Relaxed structures from a DFT study of a C vacancy near the interface of SiO2 on the polar faces of 4H-SiC

They can include metastable forms and reference structures, such as a clean host or a free molecule. Learned potentials proposed many of the starting structures, and made any amorphous part.

A periodic cell (C90H8O63Si120, charge +1, net moment 1 μB), relaxed in HSE06:
281
Lattice="11.0972 0 0 -0.4268 11.089 0 -0.8096 0.6209 25.9901" pbc="T T T"
C 4.027 4.672 0.532
C 7.96 1.051 0.722
C 4.923 1.635 0.651
C 6.098 6.864 0.698
C 8.27 9.02 0.695
C 10.845 0.099 0.769
C 1.889 2.353 0.764
C 10.022 3.056 0.806
C 7.02 3.892 0.778
C 0.996 5.318 0.765
C 9.181 6.072 0.794
C 0.228 8.255 0.804
C 5.264 9.78 0.779
C 2.334 10.488 0.753
O 3.166 7.571 0.986
Si 3.615 2.889 1.256
Si 5.726 5.123 1.308
Si 2.744 5.801 1.307
Si 7.837 7.319 1.344
Si 7.027 10.315 1.268
Si 1.457 0.626 1.382
Si 6.592 2.173 1.355
Si 0.616 3.563 1.409
Si 8.733 4.319 1.389
Si 4.892 8.078 1.397
Si 1.889 8.808 1.409
Si 9.988 9.485 1.377
Si 4.027 11.038 1.368
Si 9.63 1.359 1.503
Si -0.238 6.572 1.468
C 6.591 2.143 3.237
C 3.615 2.887 3.174
C 5.722 5.102 3.203
C 2.75 5.825 3.187
C 7.868 7.308 3.227
C 4.871 8.059 3.243
C 7.026 10.302 3.184
C 4.031 11.024 3.242
C 1.469 0.648 3.259
C 9.599 1.377 3.334
C 0.62 3.595 3.277
C 8.732 4.351 3.26
C -0.224 6.561 3.309
C 1.905 8.787 3.258
C 9.998 9.504 3.255
Si 6.169 0.421 3.868
Si 3.182 1.165 3.869
Si 0.207 1.878 3.929
Si 8.296 2.624 3.895
Si 5.308 3.374 3.856
Si 2.336 4.097 3.862
Si 10.439 4.828 3.907
Si 7.436 5.584 3.863
Si 4.456 6.323 3.865
Si 1.485 7.057 3.894
Si 9.573 7.792 3.899
Si 6.597 8.565 3.85
Si 3.607 9.305 3.895
Si 0.609 10.017 3.898
Si 8.722 10.739 3.9
C 5.31 3.37 5.748
C 7.439 5.585 5.748
C 4.453 6.332 5.748
C 6.587 8.556 5.739
C 6.167 0.406 5.754
C 3.181 1.16 5.764
C 0.199 1.883 5.797
C 8.294 2.622 5.77
C 2.341 4.111 5.753
C 10.44 4.836 5.777
C 1.49 7.062 5.768
C 9.579 7.796 5.773
C 3.605 9.294 5.773
C 0.618 10.017 5.781
C 8.72 10.742 5.776
Si 1.479 0.657 6.415
Si 9.575 1.383 6.391
Si 6.584 2.127 6.386
Si 3.613 2.878 6.403
Si 0.635 3.614 6.396
Si 8.724 4.349 6.383
Si 5.73 5.098 6.377
Si 2.76 5.831 6.405
Si -0.223 6.566 6.387
Si 7.861 7.316 6.373
Si 4.884 8.058 6.389
Si 1.904 8.789 6.409
Si 10.004 9.52 6.409
Si 7.013 10.269 6.404
Si 4.036 11.018 6.404
C 5.724 5.102 8.25
C 7.858 7.323 8.241
C 1.477 0.661 8.296
C 9.574 1.381 8.257
C 6.579 2.116 8.262
C 3.613 2.875 8.292
C 0.642 3.618 8.264
C 8.728 4.347 8.253
C 2.757 5.832 8.29
C -0.216 6.572 8.253
C 4.885 8.056 8.273
C 1.905 8.789 8.288
C 10.008 9.526 8.285
C 7.012 10.271 8.289
C 4.033 11.013 8.292
Si 6.989 3.847 8.845
Si 9.159 6.105 8.834
Si 7.872 0.909 8.924
Si 1.908 2.392 8.935
Si 10.037 3.095 8.857
Si 4.032 4.598 8.93
Si 1.049 5.336 8.923
Si 6.162 6.822 8.899
Si 3.186 7.557 8.929
Si 0.194 8.292 8.912
Si 8.293 9.037 8.912
Si 5.307 9.776 8.932
Si 2.33 10.515 8.927
Si -0.667 11.257 8.915
Si 4.882 1.643 8.952
C 10.05 3.084 10.712
C 6.98 3.838 10.69
C 9.159 6.112 10.676
C 7.875 0.914 10.827
C 1.905 2.402 10.833
C 4.036 4.601 10.828
C 1.049 5.334 10.824
C 6.163 6.822 10.789
C 3.19 7.559 10.827
C 0.191 8.286 10.795
C 8.292 9.037 10.8
C 5.307 9.776 10.829
C 2.325 10.516 10.808
C -0.671 11.266 10.8
C 4.878 1.642 10.873
Si 8.729 4.345 11.099
Si 1.469 0.667 11.413
Si 5.769 5.084 11.396
Si -0.261 6.552 11.405
Si 7.88 7.29 11.395
Si 1.894 8.791 11.427
Si 10.01 9.534 11.402
Si 7.018 10.271 11.446
Si 9.584 1.417 11.461
Si 6.603 2.155 11.46
Si 3.598 2.894 11.508
Si 0.6 3.613 11.464
Si 2.762 5.835 11.462
Si 4.899 8.052 11.472
Si 4.02 10.989 11.488
C 8.737 4.329 12.82
C 1.473 0.67 13.265
C 5.816 5.073 13.272
C -0.288 6.523 13.301
C 7.898 7.26 13.285
C 1.875 8.788 13.298
C 10.014 9.549 13.267
C 7.017 10.271 13.33
C 9.579 1.444 13.431
C 6.618 2.168 13.387
C 0.56 3.619 13.411
C 2.781 5.851 13.362
C 4.916 8.047 13.408
C 4.017 10.971 13.406
C 3.579 2.915 13.463
Si 10.19 4.783 13.849
Si 7.636 5.427 13.796
Si 8.353 2.873 13.879
Si 4.553 6.29 13.926
Si 1.418 7.063 13.9
Si 9.593 7.806 13.851
Si 0.615 10.039 13.887
Si 8.726 10.766 13.933
Si 6.167 0.419 13.972
Si 3.159 1.141 13.96
Si 0.221 1.866 13.993
Si 5.346 3.407 13.965
Si 2.242 4.189 14.048
Si 6.661 8.517 13.963
Si 3.553 9.206 14.04
C 8.717 4.398 15.136
H 1.259 7.134 15.348
O 9.534 7.936 15.479
O 0.669 10.212 15.528
O 6.061 0.424 15.588
O 2.951 1.027 15.587
O 0.422 1.654 15.65
O 5.509 3.622 15.593
O 4.789 6.155 15.553
O 6.986 8.553 15.591
O 8.731 10.503 15.561
O 1.983 4.482 15.662
O 3.328 8.927 15.657
Si 8.481 8.994 16.127
Si 1.527 0.545 16.211
H 8.701 4.44 16.22
Si 5.177 4.906 16.52
Si 6.212 0.743 17.149
H 10.391 1.76 17.093
Si 2.392 5.131 17.098
O 2.439 6.745 17.096
Si 3.065 8.244 17.119
O 7.442 1.77 17.321
O 3.87 4.561 17.403
O 4.88 1.462 17.741
O 6.257 5.272 17.658
O 8.732 8.938 17.695
O 4.509 8.2 17.83
O 1.227 11.507 17.809
O 6.048 10.409 17.889
O 10.008 1.55 17.954
O 2.057 9.098 18.055
O 1.504 4.587 18.338
Si 8.595 2.159 18.38
O 8.699 3.78 18.512
O 8.927 6.476 18.72
Si 5.561 9.075 18.669
Si 8.372 7.983 18.941
Si 1.463 10.329 18.918
Si 4.537 2.215 19.134
O 6.763 8.075 19.066
Si 5.855 5.038 19.25
O 2.97 2.578 19.262
O 5.451 3.488 19.422
Si 8.671 5.069 19.491
Si 1.876 3.687 19.644
O 0.04 10.05 19.614
H 4.809 5.941 19.72
O 8.156 1.468 19.779
O 4.866 9.564 20.037
O 7.196 5.222 20.139
O 0.51 3.005 20.186
O 2.493 10.66 20.151
O 4.948 1.167 20.287
O 9.043 8.594 20.263
O 9.755 4.842 20.663
Si 4.034 10.777 20.672
Si 10.083 9.705 20.782
O 2.454 4.594 20.892
Si 8.66 1.164 21.27
Si -0.533 3.59 21.289
O 9.228 10.976 21.306
O 1.021 6.64 21.626
O 9.528 2.451 21.747
O -0.192 9.053 22.018
Si 1.631 5.228 22.134
O 7.337 0.936 22.207
O 4.459 10.735 22.253
O 0.405 4.202 22.49
Si 0.383 7.703 22.685
Si 5.607 11.573 23.067
O -0.933 6.889 23.29
Si 2.554 8.655 23.396
O 2.467 5.606 23.494
O 5.255 1.662 23.841
O 8.926 4.518 24.148
O 3.9 3.699 24.244
O 9.772 2.055 24.341
O 5.006 5.985 24.338
O 3.881 8.202 24.272
O 6.635 8.243 24.31
O 2.195 9.95 24.289
O 8.667 10.403 24.344
O 6.117 10.663 24.3
O 2.672 1.444 24.375
O -0.035 11.246 24.355
Si 9.696 5.938 24.493
Si 3.584 5.207 24.61
Si 4.052 2.201 24.751
Si 5.253 7.524 24.805
Si 7.278 9.683 24.828
Si 1.472 11.221 24.889
Si 9.603 11.64 24.894
Si 8.825 3.157 25.062
O 7.469 2.166 25.346
O 0 5.731 25.342
O 8.63 6.81 25.368
H 0.999 2.989 25.66
H 6.235 4.503 25.674
H -0.604 8.838 25.699
H 4.411 10.374 25.677

A periodic cell (C90H8O63Si120), relaxed in HSE06:
281
Lattice="11.0972 0 0 -0.4268 11.089 0 -0.8096 0.6209 25.9901" pbc="T T T"
C 4.099 4.624 0.543
C 4.947 1.628 0.643
C 8.243 9.041 0.722
C 2.292 10.681 0.692
C 10.83 0.146 0.766
C 7.94 1.038 0.758
C 1.886 2.439 0.769
C 10.027 3.078 0.813
C 7.056 3.885 0.801
C 1.036 5.397 0.75
C 9.206 6.088 0.825
C 6.193 6.824 0.777
C 0.128 8.325 0.756
C 5.203 9.705 0.826
Si 1.891 8.882 1.069
Si 3.637 2.899 1.252
Si 5.769 5.102 1.335
Si 2.913 5.892 1.304
Si 6.973 10.293 1.299
Si 1.438 0.72 1.372
Si 6.596 2.176 1.371
Si 0.632 3.641 1.398
Si 8.753 4.338 1.409
Si -0.205 6.63 1.448
Si 7.871 7.325 1.386
Si 4.834 7.911 1.448
Si 9.956 9.531 1.375
Si 4.009 11.04 1.35
Si 9.619 1.381 1.509
C 1.949 8.784 3.089
C 1.472 0.677 3.248
C 3.63 2.892 3.177
C 5.741 5.101 3.231
C 2.775 5.817 3.205
C 7.026 10.305 3.207
C 4.034 11.032 3.233
C 9.602 1.393 3.34
C 6.597 2.15 3.253
C 0.629 3.619 3.274
C 8.747 4.364 3.279
C -0.206 6.585 3.296
C 7.891 7.322 3.261
C 4.899 8.045 3.298
C 10.004 9.527 3.252
Si 1.521 7.082 3.829
Si 3.61 9.296 3.843
Si 0.646 10.013 3.817
Si 6.168 0.426 3.868
Si 3.19 1.173 3.855
Si 0.213 1.898 3.92
Si 8.303 2.637 3.9
Si 5.317 3.379 3.866
Si 2.349 4.109 3.853
Si 10.458 4.854 3.901
Si 7.451 5.595 3.877
Si 4.467 6.321 3.89
Si 9.596 7.811 3.896
Si 6.606 8.566 3.867
Si 8.729 10.753 3.9
C 1.508 7.08 5.734
C 3.609 9.299 5.747
C 0.64 10.018 5.735
C 6.174 0.412 5.758
C 3.191 1.169 5.757
C 0.207 1.894 5.793
C 8.303 2.631 5.778
C 5.319 3.375 5.761
C 2.351 4.114 5.755
C 10.454 4.851 5.777
C 7.452 5.594 5.763
C 4.468 6.331 5.77
C 9.595 7.807 5.774
C 6.603 8.564 5.757
C 8.731 10.753 5.779
Si 1.49 0.66 6.388
Si 9.586 1.393 6.386
Si 6.592 2.132 6.385
Si 3.62 2.884 6.398
Si 0.647 3.623 6.388
Si 8.738 4.36 6.381
Si 5.742 5.102 6.383
Si 2.768 5.84 6.39
Si -0.202 6.581 6.368
Si 7.877 7.327 6.373
Si 4.891 8.066 6.377
Si 1.917 8.797 6.383
Si 10.026 9.531 6.386
Si 7.024 10.277 6.403
Si 4.04 11.02 6.387
C -0.202 6.581 8.244
C 7.871 7.331 8.244
C 1.485 0.664 8.282
C 9.584 1.389 8.257
C 6.589 2.123 8.265
C 3.621 2.88 8.292
C 0.65 3.624 8.262
C 8.74 4.354 8.256
C 5.736 5.107 8.258
C 2.763 5.84 8.285
C 4.892 8.065 8.27
C 1.914 8.796 8.274
C 10.023 9.535 8.273
C 7.022 10.28 8.291
C 4.041 11.018 8.284
Si 7 3.853 8.843
Si 9.172 6.113 8.826
Si 7.882 0.916 8.92
Si 4.89 1.647 8.943
Si 1.915 2.396 8.923
Si 10.047 3.102 8.852
Si 4.039 4.605 8.922
Si 1.058 5.343 8.914
Si 6.171 6.831 8.893
Si 3.194 7.565 8.917
Si 0.206 8.3 8.898
Si 8.306 9.046 8.901
Si 5.315 9.783 8.924
Si 2.338 10.52 8.912
Si -0.656 11.264 8.904
C 10.058 3.09 10.71
C 6.989 3.844 10.69
C 9.169 6.118 10.672
C 7.884 0.921 10.827
C 1.912 2.406 10.828
C 4.042 4.606 10.826
C 1.056 5.339 10.82
C 6.171 6.829 10.787
C 3.197 7.565 10.821
C 0.199 8.293 10.787
C 8.302 9.044 10.795
C 5.314 9.782 10.826
C 2.332 10.522 10.8
C -0.663 11.272 10.795
C 4.885 1.647 10.87
Si 8.738 4.351 11.093
Si 1.476 0.672 11.406
Si 5.776 5.09 11.39
Si -0.253 6.559 11.396
Si 7.888 7.297 11.386
Si 1.901 8.797 11.416
Si 10.019 9.541 11.392
Si 7.025 10.278 11.439
Si 9.593 1.423 11.454
Si 6.611 2.161 11.454
Si 3.605 2.898 11.501
Si 0.608 3.618 11.457
Si 2.768 5.841 11.454
Si 4.905 8.058 11.464
Si 4.025 10.995 11.479
C 8.743 4.335 12.815
C 1.478 0.675 13.262
C 5.821 5.078 13.269
C -0.282 6.529 13.295
C 7.904 7.266 13.28
C 1.88 8.793 13.289
C 10.019 9.555 13.26
C 7.021 10.278 13.327
C 9.586 1.45 13.427
C 6.624 2.174 13.384
C 0.566 3.622 13.408
C 2.787 5.855 13.358
C 4.921 8.051 13.404
C 4.02 10.976 13.4
C 3.584 2.919 13.461
Si 10.197 4.789 13.843
Si 7.642 5.433 13.79
Si 9.599 7.811 13.842
Si 8.359 2.878 13.873
Si 4.557 6.294 13.921
Si 1.423 7.069 13.892
Si 0.62 10.043 13.881
Si 8.732 10.772 13.925
Si 6.168 0.426 13.966
Si 3.163 1.144 13.959
Si 0.227 1.87 13.991
Si 5.35 3.411 13.959
Si 2.247 4.194 14.043
Si 6.667 8.523 13.956
Si 3.556 9.211 14.031
C 8.724 4.404 15.131
H 1.263 7.141 15.339
O 4.789 6.155 15.549
O 9.541 7.943 15.472
O 0.671 10.211 15.525
O 6.041 0.44 15.581
O 2.953 1.024 15.589
O 5.508 3.624 15.59
O 6.994 8.558 15.585
O 3.32 8.932 15.647
O 8.737 10.511 15.554
O 0.428 1.653 15.651
O 1.985 4.481 15.659
Si 8.488 9.001 16.118
Si 1.529 0.54 16.215
H 8.706 4.445 16.215
Si 5.175 4.906 16.517
Si 6.199 0.749 17.144
H 10.386 1.763 17.083
Si 2.391 5.129 17.096
O 2.434 6.744 17.087
Si 3.064 8.241 17.106
O 7.431 1.776 17.307
O 3.869 4.561 17.401
O 6.255 5.268 17.655
O 8.744 8.948 17.686
O 4.872 1.458 17.761
O 4.52 8.185 17.79
O 1.224 11.491 17.816
O 9.998 1.548 17.94
O 6.051 10.406 17.86
O 2.067 9.091 18.056
O 1.502 4.592 18.336
Si 8.585 2.157 18.37
O 8.69 3.778 18.497
Si 5.562 9.069 18.633
O 8.926 6.478 18.688
Si 8.374 7.985 18.922
Si 1.468 10.314 18.932
O 6.765 8.071 19.031
Si 4.535 2.213 19.159
Si 5.857 5.031 19.249
O 2.978 2.614 19.299
O 5.469 3.478 19.426
Si 8.671 5.075 19.467
O 0.053 10.021 19.641
Si 1.867 3.716 19.665
H 4.804 5.927 19.719
O 8.142 1.456 19.76
O 4.848 9.551 19.983
O 7.202 5.232 20.125
O 0.508 3.007 20.187
O 2.498 10.644 20.16
O 4.934 1.157 20.306
O 9.035 8.588 20.25
O 9.767 4.857 20.624
Si 4.045 10.751 20.676
Si 10.071 9.693 20.796
O 2.395 4.661 20.903
Si 8.645 1.162 21.258
Si -0.548 3.598 21.276
O 9.222 10.978 21.285
O 9.505 2.462 21.711
O 1.054 6.709 21.822
O -0.261 9.025 22.055
O 7.328 0.93 22.19
Si 1.607 5.232 22.208
O 4.529 10.646 22.223
O 0.354 4.215 22.487
Si 0.167 7.663 22.78
Si 5.597 11.556 23.055
O 9.947 6.811 23.227
O 2.445 5.405 23.577
O 5.161 1.617 23.752
O 1.061 8.004 24.087
O 8.818 4.513 24.165
O 2.31 10.306 24.177
O 2.593 1.79 24.34
O 9.683 2.072 24.321
O 4.278 3.804 24.305
O 4.917 6.186 24.251
O 6.489 8.361 24.331
O -0.047 11.375 24.305
O 8.663 10.408 24.364
O 6.134 10.774 24.354
Si 9.581 5.927 24.518
Si 3.65 5.225 24.64
Si 4.098 2.288 24.74
O 3.664 8.272 24.784
Si 1.465 11.511 24.832
Si 5.17 7.617 24.945
Si 2.147 8.863 24.917
Si 7.247 9.735 24.869
Si 9.58 11.677 24.892
Si 8.762 3.163 25.088
O -0.098 5.747 25.345
O 7.409 2.179 25.38
O 8.523 6.819 25.377
H 1 3.078 25.665
H 6.25 4.509 25.696
H -0.81 8.849 25.664
H 4.386 10.332 25.725

A periodic cell (C90H8O63Si120), relaxed in HSE06:
281
Lattice="11.0972 0 0 -0.4268 11.089 0 -0.8096 0.6209 25.9901" pbc="T T T"
C 4.026 4.546 0.517
C 4.926 1.631 0.633
C 7.939 1.046 0.739
C 0.884 5.213 0.749
C 5.972 6.901 0.705
C 8.269 9.016 0.705
C 10.832 0.091 0.777
C 1.862 2.341 0.77
C 9.974 3.03 0.801
C 6.999 3.91 0.783
C 9.143 6.093 0.783
C 0.312 8.257 0.845
C 5.289 9.834 0.792
C 2.329 10.552 0.788
Si 2.663 5.715 1.021
Si 3.606 2.849 1.246
Si 5.671 5.133 1.296
Si 7.762 7.328 1.333
Si 7.026 10.322 1.276
Si 1.443 0.627 1.392
Si 6.579 2.184 1.354
Si 0.56 3.518 1.404
Si 8.712 4.329 1.382
Si -0.24 6.571 1.444
Si 4.709 8.186 1.436
Si 10.019 9.463 1.381
Si 4.034 11.062 1.368
Si 9.608 1.346 1.507
Si 2.073 8.821 1.455
C 2.737 5.881 3.039
C 6.578 2.158 3.238
C 3.603 2.89 3.165
C 5.7 5.117 3.195
C 7.845 7.319 3.223
C 7.023 10.315 3.196
C 1.454 0.66 3.272
C 9.589 1.386 3.34
C 0.601 3.599 3.271
C 8.718 4.364 3.256
C -0.237 6.569 3.294
C 4.871 8.101 3.291
C 1.903 8.826 3.313
C 9.993 9.512 3.262
C 4.026 11.043 3.253
Si 5.291 3.391 3.843
Si 2.328 4.139 3.788
Si 7.414 5.598 3.849
Si 4.427 6.356 3.815
Si 1.485 7.079 3.847
Si 6.162 0.434 3.867
Si 3.169 1.178 3.868
Si 0.199 1.888 3.93
Si 8.285 2.637 3.887
Si 10.429 4.843 3.891
Si 9.561 7.798 3.883
Si 6.584 8.579 3.854
Si 3.601 9.325 3.926
Si 0.603 10.027 3.905
Si 8.716 10.746 3.899
C 5.301 3.384 5.741
C 2.335 4.138 5.712
C 7.428 5.599 5.742
C 4.436 6.348 5.724
C 1.486 7.072 5.745
C 6.588 8.571 5.749
C 6.162 0.421 5.759
C 3.172 1.176 5.768
C 0.192 1.898 5.8
C 8.287 2.636 5.767
C 10.43 4.851 5.767
C 9.572 7.807 5.767
C 3.601 9.319 5.8
C 0.606 10.035 5.793
C 8.715 10.755 5.78
Si 1.471 0.671 6.413
Si 9.569 1.397 6.384
Si 6.576 2.142 6.377
Si 3.601 2.9 6.38
Si 0.632 3.634 6.372
Si 8.716 4.365 6.369
Si 5.715 5.116 6.356
Si 2.752 5.848 6.381
Si -0.226 6.58 6.366
Si 7.856 7.329 6.366
Si 4.879 8.071 6.377
Si 1.896 8.801 6.398
Si 9.997 9.532 6.404
Si 7.008 10.282 6.402
Si 4.03 11.038 6.407
C 8.725 4.362 8.247
C 5.719 5.117 8.239
C -0.218 6.586 8.243
C 7.856 7.335 8.239
C 1.473 0.675 8.299
C 9.569 1.395 8.256
C 6.574 2.132 8.258
C 3.605 2.893 8.28
C 0.641 3.634 8.251
C 2.753 5.846 8.278
C 4.882 8.067 8.27
C 1.899 8.8 8.286
C 10.002 9.537 8.286
C 7.008 10.286 8.291
C 4.029 11.03 8.297
Si 10.036 3.11 8.844
Si 6.985 3.863 8.832
Si 9.158 6.119 8.823
Si 7.868 0.924 8.917
Si 4.876 1.661 8.942
Si 1.904 2.407 8.924
Si 4.027 4.614 8.915
Si 1.047 5.351 8.908
Si 6.159 6.835 8.889
Si 3.183 7.569 8.918
Si 0.191 8.304 8.904
Si 8.289 9.049 8.906
Si 5.303 9.789 8.925
Si 2.326 10.527 8.92
Si -0.672 11.27 8.909
C 10.051 3.097 10.705
C 6.98 3.852 10.682
C 9.16 6.124 10.67
C 7.874 0.927 10.825
C 1.905 2.415 10.828
C 4.035 4.613 10.82
C 1.049 5.346 10.817
C 6.163 6.833 10.784
C 3.19 7.571 10.822
C 0.19 8.298 10.792
C 8.292 9.048 10.798
C 5.306 9.788 10.827
C 2.324 10.527 10.806
C -0.672 11.278 10.799
C 4.876 1.657 10.868
Si 8.73 4.357 11.088
Si 1.469 0.679 11.406
Si 6.602 2.169 11.45
Si 5.769 5.096 11.385
Si -0.26 6.564 11.396
Si 7.88 7.302 11.386
Si 1.895 8.802 11.42
Si 10.01 9.546 11.395
Si 7.018 10.283 11.44
Si 9.584 1.429 11.453
Si 3.598 2.907 11.5
Si 0.601 3.626 11.455
Si 2.762 5.847 11.452
Si 4.899 8.063 11.463
Si 4.02 11.002 11.48
C 8.739 4.339 12.811
C 1.476 0.681 13.262
C 5.817 5.083 13.264
C -0.285 6.533 13.296
C 7.901 7.27 13.28
C 1.879 8.798 13.295
C 10.016 9.559 13.264
C 7.021 10.281 13.327
C 9.582 1.454 13.429
C 6.62 2.179 13.38
C 0.563 3.629 13.408
C 2.784 5.861 13.356
C 4.92 8.057 13.403
C 4.02 10.983 13.402
C 3.581 2.926 13.46
Si 10.192 4.794 13.841
Si 7.638 5.437 13.786
Si 9.596 7.815 13.843
Si 8.355 2.883 13.871
Si 4.556 6.3 13.917
Si 1.421 7.073 13.895
Si 0.618 10.048 13.882
Si 8.729 10.775 13.93
Si 6.172 0.43 13.964
Si 3.161 1.151 13.957
Si 0.225 1.876 13.989
Si 5.349 3.417 13.957
Si 2.245 4.2 14.042
Si 6.666 8.527 13.959
Si 3.559 9.217 14.034
C 8.717 4.41 15.127
H 1.264 7.142 15.343
O 4.799 6.166 15.545
O 9.541 7.942 15.474
O 0.673 10.217 15.525
O 6.077 0.434 15.581
O 2.955 1.031 15.586
O 0.431 1.661 15.648
O 5.52 3.633 15.586
O 6.995 8.56 15.589
O 8.737 10.509 15.56
O 1.993 4.492 15.659
O 3.343 8.94 15.654
Si 8.49 8.999 16.127
Si 1.532 0.547 16.213
H 8.697 4.452 16.212
Si 5.193 4.918 16.511
Si 6.229 0.745 17.143
H 10.406 1.778 17.063
Si 2.409 5.142 17.093
O 2.459 6.757 17.089
Si 3.094 8.251 17.116
O 7.46 1.769 17.325
O 3.887 4.573 17.396
O 6.275 5.286 17.647
O 4.895 1.466 17.726
O 8.754 8.937 17.694
O 4.543 8.198 17.819
O 1.233 11.498 17.812
O 10.034 1.56 17.927
O 6.067 10.411 17.879
O 2.096 9.105 18.06
O 1.526 4.601 18.335
Si 8.621 2.149 18.38
O 8.71 3.77 18.52
O 8.945 6.473 18.715
Si 5.585 9.079 18.668
Si 8.404 7.985 18.947
Si 1.493 10.329 18.929
Si 4.559 2.219 19.122
O 6.794 8.089 19.075
Si 5.876 5.044 19.239
O 2.994 2.589 19.25
O 5.477 3.493 19.4
Si 8.69 5.066 19.491
Si 1.9 3.697 19.64
O 0.086 10.023 19.645
H 4.828 5.944 19.711
O 8.211 1.428 19.769
O 4.879 9.569 20.024
O 7.213 5.228 20.133
O 0.535 3.009 20.168
O 2.524 10.673 20.153
O 4.981 1.172 20.267
O 9.093 8.574 20.27
O 9.776 4.837 20.657
Si 4.066 10.788 20.677
Si -0.961 9.671 20.822
O 2.475 4.602 20.888
Si 8.706 1.135 21.271
Si -0.507 3.582 21.279
O 9.28 10.95 21.322
O 9.566 2.435 21.726
O 1.072 6.653 21.668
Si 1.66 5.22 22.148
O -0.144 9.014 22.061
O 7.377 0.912 22.189
O 4.494 10.745 22.242
O 0.427 4.193 22.476
Si 0.37 7.646 22.754
Si 5.642 11.569 23.061
O 10.121 6.835 23.271
O 2.475 5.573 23.518
O 5.319 1.689 23.808
O 8.811 4.49 24.127
O 3.811 8.129 24.102
O 3.836 3.614 24.172
O 2.798 1.244 24.322
O 9.705 2.033 24.331
Si 2.173 8.161 24.31
O 6.556 8.242 24.333
O 6.142 10.67 24.296
O 4.988 5.944 24.368
O 2.001 9.753 24.444
O 8.678 10.365 24.359
O -0.029 11.317 24.361
Si 9.6 5.899 24.477
Si 3.595 5.114 24.627
Si 4.081 2.139 24.73
Si 5.157 7.518 24.805
Si 7.267 9.66 24.845
Si 1.46 11.16 24.941
Si 9.591 11.632 24.904
Si 8.766 3.136 25.063
O -0.132 5.606 25.325
O 8.572 6.817 25.346
O 7.421 2.152 25.36
H 0.967 2.967 25.665
H 6.223 4.517 25.679
H -0.505 8.851 25.739
H 4.416 10.411 25.691
O 1.934 7.432 25.754
